Relaxed structures from a DFT study of O on C's site at the Si core of the basal 30° Shockley partial in SiC (P63mc)

They can include metastable forms and reference structures, such as a clean host or a free molecule. Learned potentials proposed many of the starting structures, and made any amorphous part.

The defect in the perfect supercell (C447OSi448), relaxed in r2SCAN:
896
Lattice="18.6574 -20.1532 -1.5388 18.6574 20.1532 1.5388 0 0 12.3107" pbc="T T T"
Si 15.969 -15.087 0.033
Si 21.31 -15.129 0.004
C 15.977 -13.206 0.01
C 21.316 -13.238 -0.001
Si 14.206 -12.585 0.008
Si 19.542 -12.594 0.009
Si 24.875 -12.597 0
C 14.209 -10.693 0.006
C 19.545 -10.7 0.005
C 24.876 -10.703 0.001
Si 10.66 -10.077 0.003
Si 15.989 -10.075 0.006
Si 21.321 -10.078 0.003
Si 26.652 -10.078 0
C 10.661 -8.188 0.001
C 15.991 -8.187 0.003
C 21.323 -8.19 0.002
C 26.653 -8.189 0
Si 7.108 -7.559 -0.001
Si 12.438 -7.557 0.002
Si 17.769 -7.557 0.003
Si 23.099 -7.559 0.001
Si 28.43 -7.557 0
C 7.109 -5.664 -0.002
C 12.439 -5.662 0.001
C 17.769 -5.662 0.002
C 23.1 -5.664 0.001
C 28.43 -5.663 0
Si 5.333 -5.042 -0.005
Si 10.662 -5.039 -0.001
Si 15.992 -5.039 0.002
Si 21.323 -5.039 0.002
Si 26.653 -5.039 0.001
Si 31.985 -5.037 -0.001
C 5.334 -3.153 -0.007
C 10.662 -3.151 -0.002
C 21.323 -3.151 0.001
C 26.654 -3.151 0.002
C 15.992 -3.15 0.001
C 31.986 -3.148 0
Si 3.559 -2.525 -0.011
Si 8.886 -2.52 -0.004
Si 14.216 -2.519 -0.001
Si 19.546 -2.519 0.001
Si 24.877 -2.519 0.002
Si 30.208 -2.517 0.002
C 3.558 -0.629 -0.014
C 8.886 -0.625 -0.005
C 14.216 -0.624 -0.001
C 19.546 -0.625 0.001
C 24.876 -0.625 0.002
C 30.21 -0.622 0.004
C 35.568 -0.592 -0.005
Si 15.992 -0.001 0
Si 21.323 -0.001 0.001
Si 26.653 -0.001 0.003
Si 31.988 0.005 0.006
Si 17.66 -17.54 0.124
C 17.735 -15.667 0.056
Si 18.653 -20.132 1.529
Si 20.41 -17.635 1.532
C 20.42 -15.74 1.541
C 13.32 -13.22 1.548
C 23.985 -13.229 1.538
Si 16.877 -12.589 1.549
Si 22.207 -12.601 1.54
C 11.547 -10.698 1.543
C 16.879 -10.695 1.546
C 22.209 -10.705 1.541
Si 13.323 -10.073 1.544
Si 18.657 -10.076 1.545
Si 23.986 -10.079 1.54
C 7.996 -8.189 1.539
C 13.325 -8.185 1.542
C 18.657 -8.187 1.542
C 23.987 -8.19 1.54
C 29.319 -8.188 1.538
Si 9.773 -7.558 1.54
Si 15.103 -7.556 1.542
Si 20.434 -7.558 1.541
Si 25.764 -7.558 1.54
C 9.774 -5.663 1.538
C 15.104 -5.662 1.541
C 20.435 -5.663 1.541
C 25.765 -5.664 1.54
C 31.096 -5.662 1.537
Si 7.997 -5.04 1.536
Si 13.327 -5.039 1.54
Si 18.658 -5.039 1.541
Si 23.988 -5.039 1.54
Si 29.319 -5.038 1.539
C 7.997 -3.151 1.535
C 18.658 -3.15 1.54
C 23.988 -3.151 1.54
C 13.327 -3.15 1.538
C 29.319 -3.15 1.54
Si 6.221 -2.521 1.532
Si 11.551 -2.519 1.537
Si 16.881 -2.519 1.539
Si 22.211 -2.52 1.54
Si 27.542 -2.519 1.541
Si 32.874 -2.513 1.538
C 0.888 -0.602 1.513
C 6.22 -0.626 1.531
C 11.551 -0.625 1.536
C 16.881 -0.624 1.539
C 22.211 -0.625 1.54
C 27.541 -0.624 1.542
C 32.877 -0.62 1.541
Si 2.672 -0.007 1.528
Si 7.998 -0.002 1.533
Si 13.328 -0.001 1.537
Si 18.657 -0.001 1.539
Si 23.988 -0.001 1.541
Si 29.318 0.001 1.543
Si 34.65 0.023 1.543
C 2.639 1.879 1.517
C 7.996 1.887 1.534
C 13.327 1.888 1.537
C 18.657 1.888 1.539
C 23.987 1.888 1.542
C 29.315 1.889 1.546
Si 4.435 2.518 1.524
Si 9.773 2.519 1.536
Si 15.104 2.519 1.538
Si 20.434 2.519 1.54
Si 25.763 2.519 1.543
C 4.433 4.409 1.535
C 9.771 4.413 1.537
C 15.103 4.414 1.538
C 20.433 4.413 1.54
C 25.763 4.414 1.543
Si 7.994 5.037 1.536
Si 13.326 5.038 1.538
Si 18.657 5.037 1.539
Si 23.987 5.037 1.542
Si 29.316 5.038 1.546
C 7.995 6.925 1.538
C 13.326 6.927 1.538
C 18.656 6.926 1.538
C 23.987 6.926 1.54
C 29.316 6.928 1.544
Si 11.549 7.558 1.538
Si 16.88 7.557 1.538
Si 22.21 7.556 1.539
Si 27.54 7.557 1.542
C 11.55 9.453 1.538
C 16.88 9.452 1.537
C 22.211 9.451 1.538
C 27.54 9.452 1.54
Si 13.326 10.077 1.538
Si 18.657 10.075 1.537
Si 23.988 10.074 1.539
C 13.327 11.966 1.538
C 18.657 11.964 1.536
C 23.989 11.963 1.538
Si 15.104 12.597 1.536
Si 20.435 12.593 1.535
C 15.105 14.493 1.536
C 20.436 14.488 1.533
Si 18.659 15.11 1.532
C 18.664 17.001 1.525
Si 16.891 17.642 1.534
C 18.644 -18.255 1.572
C 15.085 -15.732 1.561
Si 18.642 -15.088 1.571
C 18.659 -13.206 1.556
C 34.586 1.895 1.585
Si 31.091 2.521 1.553
C 31.091 4.416 1.55
Si 17.759 -17.626 3.089
C 17.763 -15.733 3.101
Si 15.986 -15.111 3.091
Si 21.317 -15.117 3.077
C 15.989 -13.222 3.088
C 21.32 -13.228 3.081
Si 14.212 -12.592 3.085
Si 19.546 -12.586 3.089
Si 24.874 -12.597 3.077
C 14.213 -10.698 3.083
C 19.546 -10.694 3.087
C 24.875 -10.702 3.078
Si 10.66 -10.076 3.081
Si 15.991 -10.074 3.084
Si 21.323 -10.076 3.081
Si 26.652 -10.078 3.078
C 10.661 -8.188 3.079
C 15.991 -8.186 3.082
C 21.324 -8.188 3.08
C 26.653 -8.189 3.078
Si 7.108 -7.558 3.077
Si 12.438 -7.556 3.081
Si 17.769 -7.557 3.081
Si 23.1 -7.558 3.079
Si 28.43 -7.557 3.078
C 7.108 -5.663 3.075
C 12.438 -5.662 3.079
C 17.769 -5.662 3.08
C 23.1 -5.663 3.079
C 28.431 -5.663 3.078
Si 5.331 -5.04 3.073
Si 10.662 -5.039 3.077
Si 15.992 -5.039 3.079
Si 21.323 -5.039 3.079
Si 26.654 -5.039 3.079
Si 31.984 -5.037 3.076
C 5.331 -3.151 3.071
C 10.662 -3.15 3.075
C 21.323 -3.151 3.079
C 26.654 -3.151 3.079
C 15.993 -3.15 3.078
C 31.986 -3.148 3.076
Si 3.555 -2.52 3.07
Si 8.886 -2.52 3.073
Si 14.216 -2.519 3.077
Si 19.546 -2.519 3.079
Si 24.877 -2.52 3.08
Si 30.208 -2.518 3.079
C 3.553 -0.625 3.066
C 8.886 -0.625 3.072
C 14.216 -0.624 3.076
C 19.546 -0.625 3.079
C 24.876 -0.625 3.08
C 30.206 -0.624 3.081
C 35.539 -0.615 3.074
Si 5.331 -0.002 3.068
Si 10.663 -0.001 3.074
Si 15.993 -0.001 3.077
Si 21.323 -0.001 3.079
Si 26.653 -0.001 3.081
Si 31.982 0.006 3.084
C 5.322 1.886 3.066
C 10.662 1.888 3.074
C 15.992 1.888 3.077
C 21.322 1.888 3.079
C 26.65 1.888 3.083
C 31.958 1.891 3.103
Si 7.104 2.518 3.07
Si 12.439 2.519 3.076
Si 17.769 2.519 3.078
Si 23.099 2.518 3.08
Si 28.427 2.519 3.086
Si 33.735 2.527 3.106
C 7.104 4.413 3.074
C 12.437 4.414 3.076
C 17.768 4.414 3.078
C 23.098 4.413 3.08
C 28.427 4.414 3.085
Si 5.326 5.035 3.075
Si 10.661 5.038 3.076
Si 15.991 5.038 3.077
Si 21.322 5.037 3.079
Si 26.651 5.037 3.083
Si 31.973 5.043 3.092
C 10.661 6.926 3.076
C 15.991 6.927 3.077
C 21.322 6.926 3.078
C 26.651 6.926 3.081
Si 8.883 7.557 3.077
Si 14.214 7.558 3.076
Si 19.545 7.557 3.077
Si 24.875 7.557 3.079
Si 30.203 7.56 3.084
C 8.884 9.452 3.078
C 14.215 9.453 3.076
C 19.545 9.452 3.076
C 24.876 9.451 3.078
Si 10.661 10.076 3.077
Si 15.992 10.077 3.076
Si 21.322 10.075 3.076
Si 26.653 10.075 3.079
C 15.992 11.966 3.075
C 21.323 11.964 3.075
Si 12.438 12.597 3.076
Si 17.769 12.596 3.074
Si 23.1 12.595 3.075
C 17.77 14.492 3.071
C 23.1 14.49 3.073
Si 15.994 15.12 3.072
Si 21.323 15.114 3.071
C 15.997 17.013 3.071
C 21.323 17.006 3.068
Si 19.547 17.636 3.065
C 18.654 -18.265 4.626
Si 20.429 -17.635 4.608
C 15.1 -15.738 4.632
C 20.431 -15.74 4.618
Si 18.655 -15.112 4.631
C 13.325 -13.225 4.625
C 18.657 -13.223 4.627
C 23.987 -13.228 4.617
Si 16.879 -12.594 4.626
Si 22.21 -12.597 4.619
C 11.549 -10.7 4.62
C 16.88 -10.699 4.623
C 22.211 -10.702 4.62
Si 13.326 -10.076 4.621
Si 18.657 -10.075 4.624
Si 23.987 -10.078 4.618
C 7.996 -8.189 4.616
C 13.326 -8.188 4.62
C 18.657 -8.187 4.621
C 23.988 -8.19 4.618
C 29.319 -8.188 4.616
Si 9.773 -7.558 4.618
Si 15.103 -7.557 4.62
Si 20.434 -7.558 4.619
Si 25.765 -7.558 4.617
C 9.773 -5.663 4.616
C 15.104 -5.662 4.619
C 20.435 -5.663 4.619
C 25.765 -5.663 4.618
C 31.096 -5.662 4.615
Si 7.997 -5.04 4.614
Si 13.327 -5.039 4.618
Si 18.658 -5.039 4.619
Si 23.988 -5.039 4.618
Si 29.319 -5.038 4.617
C 7.997 -3.151 4.612
C 18.658 -3.15 4.618
C 23.988 -3.151 4.618
C 13.328 -3.15 4.616
C 29.319 -3.15 4.618
Si 6.221 -2.521 4.609
Si 11.551 -2.519 4.614
Si 16.881 -2.519 4.617
Si 22.211 -2.52 4.618
Si 27.542 -2.519 4.618
Si 32.873 -2.516 4.615
C 0.887 -0.621 4.601
C 6.22 -0.626 4.606
C 11.551 -0.625 4.613
C 16.881 -0.624 4.616
C 22.211 -0.625 4.618
C 27.541 -0.625 4.62
C 32.872 -0.622 4.619
Si 2.662 0.002 4.604
Si 7.997 -0.001 4.609
Si 13.328 -0.001 4.614
Si 18.657 -0.001 4.617
Si 23.988 -0.001 4.619
Si 29.317 0.001 4.621
Si 34.647 0.007 4.619
C 2.661 1.89 4.604
C 7.995 1.887 4.609
C 13.327 1.888 4.614
C 18.657 1.888 4.617
C 23.986 1.887 4.62
C 29.307 1.888 4.629
C 34.64 1.892 4.635
Si 4.437 2.519 4.608
Si 9.773 2.519 4.612
Si 15.104 2.519 4.615
Si 20.434 2.519 4.618
Si 25.763 2.519 4.622
Si 31.08 2.521 4.633
C 4.438 4.413 4.614
C 9.771 4.413 4.614
C 15.103 4.414 4.616
C 20.433 4.413 4.617
C 25.763 4.414 4.622
C 31.087 4.417 4.631
Si 7.994 5.037 4.613
Si 13.326 5.038 4.615
Si 18.657 5.037 4.617
Si 23.987 5.037 4.619
Si 29.313 5.039 4.626
C 7.994 6.925 4.615
C 13.326 6.927 4.615
C 18.656 6.926 4.616
C 23.987 6.926 4.618
C 29.315 6.928 4.623
Si 11.549 7.558 4.615
Si 16.88 7.558 4.615
Si 22.21 7.557 4.617
Si 27.539 7.558 4.62
C 11.55 9.453 4.616
C 16.88 9.453 4.615
C 22.211 9.451 4.615
C 27.54 9.453 4.618
Si 13.326 10.077 4.615
Si 18.657 10.076 4.614
Si 23.988 10.075 4.616
C 13.327 11.966 4.615
C 18.657 11.965 4.613
C 23.988 11.964 4.614
Si 15.104 12.598 4.613
Si 20.434 12.595 4.613
C 15.105 14.494 4.611
C 20.434 14.491 4.61
Si 18.658 15.117 4.609
C 18.659 17.01 4.605
Si 16.882 17.644 4.612
C 5.333 -3.152 6.148
Si 3.556 -2.521 6.145
C 3.556 -0.626 6.14
C 8.887 -0.625 6.148
Si -0.001 0.003 6.145
Si 5.333 -0.002 6.144
C 5.332 1.886 6.144
Si 7.109 2.518 6.148
C 17.77 14.492 6.148
Si 21.323 15.114 6.149
C 15.994 17.006 6.15
C 21.323 17.003 6.146
Si 19.546 17.638 6.145
Si 17.77 -17.636 6.157
C 17.768 -15.741 6.171
Si 15.991 -15.116 6.169
Si 21.323 -15.118 6.153
C 15.991 -13.227 6.165
C 21.322 -13.23 6.159
Si 14.214 -12.596 6.163
Si 19.545 -12.597 6.165
Si 24.875 -12.597 6.155
C 14.215 -10.701 6.16
C 19.545 -10.702 6.163
C 24.876 -10.702 6.156
Si 10.661 -10.078 6.158
Si 15.992 -10.078 6.162
Si 21.322 -10.079 6.159
Si 26.653 -10.078 6.156
C 10.661 -8.189 6.157
C 15.992 -8.189 6.16
C 21.323 -8.19 6.158
C 26.653 -8.189 6.156
Si 7.108 -7.559 6.154
Si 12.438 -7.558 6.158
Si 17.769 -7.557 6.159
Si 23.099 -7.559 6.157
Si 28.43 -7.557 6.155
C 7.108 -5.664 6.153
C 12.439 -5.663 6.156
C 17.769 -5.662 6.158
C 23.1 -5.664 6.157
C 28.431 -5.663 6.156
Si 5.332 -5.041 6.151
Si 10.662 -5.039 6.155
Si 15.992 -5.039 6.157
Si 21.323 -5.04 6.157
Si 26.654 -5.039 6.156
Si 31.985 -5.037 6.154
C 10.663 -3.151 6.153
C 21.323 -3.151 6.157
C 26.654 -3.151 6.157
C 15.992 -3.15 6.156
C 31.985 -3.149 6.155
Si 8.887 -2.52 6.15
Si 14.216 -2.519 6.155
Si 19.546 -2.519 6.157
Si 24.877 -2.52 6.157
Si 30.208 -2.518 6.157
C 14.216 -0.624 6.154
C 19.546 -0.625 6.156
C 24.876 -0.625 6.158
C 30.207 -0.624 6.159
C 35.539 -0.624 6.153
Si 10.663 -0.001 6.151
Si 15.992 -0.001 6.155
Si 21.323 -0.001 6.157
Si 26.653 -0.001 6.159
Si 31.984 0.002 6.159
C 10.663 1.888 6.15
C 15.992 1.888 6.155
C 21.322 1.888 6.157
C 26.649 1.888 6.162
C 31.979 1.89 6.168
Si 12.439 2.519 6.152
Si 17.769 2.519 6.155
Si 23.098 2.518 6.158
Si 28.425 2.519 6.166
Si 33.756 2.52 6.17
C 7.106 4.413 6.152
C 12.438 4.414 6.154
C 17.768 4.414 6.155
C 23.098 4.413 6.158
C 28.426 4.414 6.165
Si 5.329 5.036 6.152
Si 10.661 5.038 6.153
Si 15.991 5.038 6.154
Si 21.322 5.037 6.156
Si 26.651 5.037 6.161
Si 31.981 5.039 6.167
C 10.66 6.926 6.154
C 15.991 6.927 6.154
C 21.321 6.926 6.155
C 26.651 6.926 6.159
Si 8.883 7.557 6.154
Si 14.214 7.558 6.154
Si 19.545 7.557 6.154
Si 24.875 7.557 6.157
Si 30.205 7.558 6.161
C 8.884 9.452 6.155
C 14.215 9.453 6.154
C 19.545 9.452 6.153
C 24.875 9.452 6.155
Si 10.661 10.076 6.155
Si 15.992 10.077 6.153
Si 21.322 10.075 6.153
Si 26.653 10.075 6.157
C 15.992 11.966 6.152
C 21.323 11.964 6.152
Si 12.438 12.597 6.154
Si 17.769 12.596 6.151
Si 23.1 12.595 6.153
C 23.1 14.49 6.151
Si 15.993 15.117 6.15
C 18.664 -18.273 7.684
Si 20.446 -17.645 7.675
C 15.106 -15.742 7.711
C 20.436 -15.749 7.692
Si 18.661 -15.122 7.706
C 13.327 -13.228 7.702
C 18.657 -13.234 7.706
C 23.987 -13.229 7.695
Si 16.88 -12.6 7.704
Si 22.209 -12.6 7.698
C 11.55 -10.701 7.698
C 16.88 -10.704 7.701
C 22.21 -10.705 7.698
Si 13.327 -10.078 7.699
Si 18.657 -10.078 7.7
Si 23.987 -10.079 7.696
C 7.996 -8.19 7.693
C 13.327 -8.189 7.697
C 18.657 -8.189 7.698
C 23.988 -8.19 7.696
C 29.319 -8.188 7.694
Si 9.773 -7.558 7.695
Si 15.103 -7.557 7.698
Si 20.434 -7.559 7.697
Si 25.765 -7.558 7.695
C 9.774 -5.663 7.693
C 15.104 -5.662 7.696
C 20.434 -5.664 7.696
C 25.765 -5.664 7.695
C 31.097 -5.662 7.693
Si 7.998 -5.041 7.691
Si 13.327 -5.039 7.695
Si 18.657 -5.039 7.696
Si 23.988 -5.04 7.696
Si 29.319 -5.038 7.695
C 7.999 -3.152 7.689
C 13.328 -3.15 7.694
C 18.658 -3.15 7.695
C 23.988 -3.151 7.696
C 29.32 -3.15 7.696
Si 6.223 -2.522 7.686
Si 11.551 -2.519 7.692
Si 16.881 -2.519 7.695
Si 22.211 -2.52 7.696
Si 27.543 -2.519 7.696
Si 32.874 -2.518 7.694
C 0.894 -0.632 7.676
C 6.225 -0.627 7.682
C 11.551 -0.624 7.691
C 16.881 -0.624 7.694
C 22.211 -0.625 7.696
C 27.543 -0.624 7.698
C 32.875 -0.624 7.698
Si 2.671 -0.006 7.679
Si 8 -0.002 7.686
Si 13.327 -0.001 7.692
Si 18.657 -0.001 7.695
Si 23.988 -0.001 7.697
Si 29.32 0 7.699
Si 34.652 -0.001 7.693
C 2.672 1.883 7.678
C 8.001 1.887 7.685
C 13.327 1.888 7.692
C 18.657 1.888 7.695
C 23.986 1.888 7.698
C 29.319 1.889 7.704
C 34.651 1.887 7.707
Si 4.448 2.517 7.683
Si 9.776 2.519 7.689
Si 15.104 2.519 7.693
Si 20.433 2.519 7.696
Si 25.762 2.519 7.7
Si 31.097 2.52 7.707
C 4.442 4.411 7.691
C 9.773 4.414 7.692
C 15.103 4.414 7.693
C 20.433 4.413 7.695
C 25.762 4.413 7.7
C 31.095 4.414 7.707
Si 7.995 5.037 7.691
Si 13.326 5.038 7.693
Si 18.656 5.037 7.694
Si 23.986 5.037 7.697
Si 29.317 5.037 7.703
C 7.995 6.926 7.693
C 13.326 6.927 7.693
C 18.656 6.926 7.693
C 23.986 6.926 7.696
C 29.317 6.926 7.7
Si 11.549 7.558 7.693
Si 16.88 7.557 7.693
Si 22.21 7.556 7.694
Si 27.541 7.557 7.698
C 11.549 9.452 7.693
C 16.88 9.452 7.692
C 22.21 9.451 7.693
C 27.541 9.452 7.696
Si 13.326 10.076 7.693
Si 18.657 10.075 7.692
Si 23.988 10.075 7.693
C 13.327 11.965 7.693
C 18.657 11.963 7.69
C 23.988 11.963 7.692
Si 15.103 12.597 7.691
Si 20.434 12.594 7.69
C 15.104 14.492 7.69
C 20.435 14.489 7.688
Si 18.658 15.113 7.686
C 18.659 17.001 7.683
Si 16.882 17.636 7.689
Si 17.774 -17.642 9.207
Si 21.316 -15.126 9.23
C 15.996 -13.235 9.244
C 21.318 -13.237 9.238
Si 14.216 -12.599 9.242
Si 19.543 -12.599 9.243
Si 24.875 -12.597 9.234
C 14.216 -10.703 9.239
C 19.545 -10.703 9.239
C 24.876 -10.703 9.234
Si 10.661 -10.078 9.236
Si 15.992 -10.078 9.239
Si 21.321 -10.079 9.237
Si 26.653 -10.078 9.233
C 10.661 -8.189 9.234
C 15.992 -8.189 9.236
C 21.322 -8.19 9.236
C 26.653 -8.189 9.234
Si 7.109 -7.56 9.232
Si 12.438 -7.557 9.235
Si 17.769 -7.558 9.236
Si 23.099 -7.559 9.235
Si 28.43 -7.557 9.233
C 7.11 -5.665 9.23
C 12.439 -5.662 9.233
C 17.769 -5.663 9.235
C 23.1 -5.664 9.235
C 28.431 -5.663 9.233
Si 5.335 -5.044 9.228
Si 10.662 -5.039 9.232
Si 15.992 -5.039 9.235
Si 21.323 -5.04 9.235
Si 26.654 -5.039 9.234
Si 31.985 -5.038 9.232
C 5.337 -3.156 9.225
C 10.663 -3.151 9.231
C 15.992 -3.15 9.233
C 21.323 -3.151 9.235
C 26.654 -3.151 9.235
C 31.987 -3.149 9.234
Si 3.562 -2.529 9.219
Si 8.887 -2.52 9.228
Si 14.216 -2.519 9.232
Si 19.546 -2.519 9.234
Si 24.877 -2.52 9.235
Si 30.209 -2.518 9.235
C 3.568 -0.635 9.212
C 8.886 -0.625 9.227
C 14.215 -0.624 9.232
C 19.546 -0.625 9.234
C 24.877 -0.625 9.236
C 30.211 -0.623 9.238
C 35.545 -0.627 9.23
Si 0.011 -0.012 9.211
Si 5.341 -0.004 9.219
Si 10.663 -0.001 9.229
Si 15.992 -0.001 9.232
Si 21.322 -0.001 9.235
Si 26.654 -0.001 9.237
Si 31.988 0.001 9.238
C 5.346 1.885 9.216
C 10.662 1.888 9.229
C 15.992 1.888 9.232
C 21.321 1.888 9.235
C 26.652 1.888 9.238
C 31.992 1.889 9.249
Si 7.117 2.518 9.223
Si 12.439 2.519 9.231
Si 17.768 2.519 9.233
Si 23.098 2.519 9.236
Si 28.429 2.519 9.241
Si 33.774 2.519 9.249
C 7.108 4.413 9.23
C 12.438 4.414 9.232
C 17.768 4.414 9.233
C 23.098 4.413 9.236
C 28.428 4.414 9.241
Si 5.33 5.037 9.23
Si 10.661 5.038 9.231
Si 15.991 5.038 9.232
Si 21.321 5.037 9.234
Si 26.652 5.037 9.238
Si 31.984 5.037 9.245
C 10.661 6.926 9.232
C 15.991 6.927 9.232
C 21.321 6.926 9.233
C 26.652 6.926 9.236
Si 8.884 7.557 9.232
Si 14.214 7.557 9.232
Si 19.545 7.557 9.232
Si 24.875 7.556 9.234
Si 30.207 7.557 9.239
C 8.884 9.452 9.233
C 14.214 9.452 9.232
C 19.545 9.451 9.231
C 24.876 9.451 9.232
Si 10.661 10.076 9.232
Si 15.991 10.076 9.231
Si 21.322 10.074 9.231
Si 26.653 10.075 9.234
C 15.991 11.965 9.23
C 21.323 11.962 9.229
Si 12.438 12.597 9.232
Si 17.768 12.593 9.228
Si 23.1 12.593 9.23
C 17.769 14.486 9.224
C 23.101 14.488 9.228
Si 15.993 15.114 9.228
Si 21.325 15.11 9.226
C 15.994 17.003 9.228
C 21.326 16.998 9.222
Si 19.549 17.627 9.219
C 17.78 -15.767 9.261
Si 15.991 -15.126 9.254
O 18.954 -18.497 10.352
Si 20.505 -17.655 10.725
C 0.915 -0.672 10.73
Si 2.686 -0.017 10.744
C 2.706 1.876 10.738
C 20.409 -15.78 10.77
C 15.103 -15.739 10.792
Si 18.637 -15.124 10.808
C 13.324 -13.226 10.78
C 18.656 -13.23 10.781
C 23.986 -13.23 10.772
Si 16.877 -12.594 10.783
Si 22.208 -12.602 10.775
C 11.548 -10.7 10.775
C 16.88 -10.7 10.778
C 22.209 -10.706 10.775
Si 13.325 -10.075 10.776
Si 18.657 -10.077 10.777
Si 23.986 -10.079 10.773
C 7.996 -8.19 10.771
C 13.326 -8.187 10.774
C 18.657 -8.188 10.775
C 23.987 -8.191 10.773
C 29.319 -8.188 10.772
Si 9.773 -7.558 10.772
Si 15.103 -7.557 10.775
Si 20.434 -7.558 10.774
Si 25.764 -7.559 10.773
C 9.774 -5.663 10.771
C 15.104 -5.662 10.773
C 20.434 -5.663 10.774
C 25.765 -5.664 10.773
C 31.096 -5.662 10.771
Si 7.998 -5.041 10.769
Si 13.327 -5.039 10.772
Si 18.657 -5.039 10.774
Si 23.988 -5.04 10.773
Si 29.319 -5.038 10.772
C 7.999 -3.152 10.767
C 13.327 -3.15 10.771
C 18.658 -3.15 10.773
C 23.988 -3.151 10.774
C 29.32 -3.149 10.773
Si 6.223 -2.522 10.764
Si 11.551 -2.519 10.77
Si 16.881 -2.519 10.772
Si 22.211 -2.52 10.773
Si 27.543 -2.519 10.774
Si 32.875 -2.517 10.773
C 6.223 -0.627 10.762
C 11.551 -0.624 10.769
C 16.881 -0.624 10.772
C 22.211 -0.625 10.773
C 27.543 -0.624 10.775
C 32.879 -0.622 10.778
Si 7.999 -0.002 10.766
Si 13.327 -0.001 10.77
Si 18.657 -0.001 10.772
Si 23.988 -0.001 10.774
Si 29.32 0.001 10.777
Si 34.654 -0.003 10.77
C 7.998 1.887 10.767
C 13.327 1.888 10.77
C 18.657 1.888 10.772
C 23.986 1.888 10.775
C 29.318 1.889 10.778
C 34.677 1.88 10.801
Si 4.467 2.515 10.752
Si 9.775 2.519 10.769
Si 15.104 2.519 10.771
Si 20.433 2.519 10.773
Si 25.763 2.519 10.776
Si 31.095 2.521 10.784
C 4.44 4.41 10.77
C 9.772 4.413 10.77
C 15.103 4.414 10.771
C 20.433 4.413 10.773
C 25.763 4.414 10.776
C 31.094 4.415 10.783
Si 7.995 5.037 10.77
Si 13.326 5.038 10.771
Si 18.656 5.037 10.772
Si 23.987 5.037 10.774
Si 29.317 5.038 10.78
C 7.995 6.925 10.771
C 13.326 6.926 10.771
C 18.656 6.926 10.771
C 23.987 6.926 10.773
C 29.317 6.926 10.777
Si 11.549 7.558 10.771
Si 16.88 7.557 10.771
Si 22.21 7.556 10.772
Si 27.541 7.557 10.775
C 11.549 9.452 10.771
C 16.88 9.452 10.77
C 22.21 9.451 10.77
C 27.541 9.452 10.773
Si 13.326 10.076 10.771
Si 18.657 10.075 10.77
Si 23.988 10.074 10.771
C 13.327 11.966 10.771
C 18.657 11.963 10.768
C 23.989 11.962 10.769
Si 15.104 12.597 10.77
Si 20.435 12.591 10.768
C 15.105 14.493 10.77
C 20.436 14.485 10.765
Si 18.657 15.105 10.761
C 18.658 16.989 10.755
Si 16.884 17.631 10.765
Si 5.336 -0.004 12.301
Si 10.663 -0.001 12.307
C 5.333 1.884 12.302
C 10.662 1.888 12.308
C 15.992 1.888 12.31
C 21.322 1.888 12.312
C 26.652 1.888 12.315
C 31.981 1.892 12.32
Si 7.11 2.517 12.306
Si 12.439 2.519 12.309
Si 17.769 2.519 12.311
Si 23.099 2.519 12.313
Si 28.429 2.519 12.317
Si 33.762 2.518 12.339
C 7.105 4.412 12.308
C 12.438 4.414 12.309
C 17.768 4.414 12.311
C 23.098 4.413 12.313
C 28.428 4.414 12.317
Si 5.327 5.036 12.309
Si 10.661 5.038 12.309
Si 15.991 5.038 12.31
Si 21.322 5.037 12.312
Si 26.652 5.037 12.315
Si 31.982 5.037 12.323
C 10.661 6.926 12.31
C 15.991 6.926 12.31
C 21.322 6.926 12.311
C 26.652 6.926 12.314
Si 8.884 7.557 12.31
Si 14.214 7.558 12.309
Si 19.545 7.557 12.31
Si 24.875 7.556 12.312
Si 30.205 7.557 12.316
C 8.884 9.452 12.311
C 14.215 9.453 12.309
C 19.545 9.451 12.309
C 24.876 9.451 12.311
Si 10.661 10.076 12.31
Si 15.991 10.076 12.309
Si 21.322 10.074 12.309
Si 26.653 10.075 12.312
C 15.992 11.965 12.308
C 21.323 11.962 12.308
Si 12.438 12.597 12.31
Si 17.769 12.594 12.307
Si 23.102 12.591 12.308
C 17.77 14.489 12.305
C 23.105 14.484 12.306
Si 15.995 15.117 12.308
Si 21.329 15.103 12.303
C 15.998 17.01 12.309
C 21.335 16.988 12.299
Si 19.56 17.602 12.284
Si 18.702 20.068 13.792
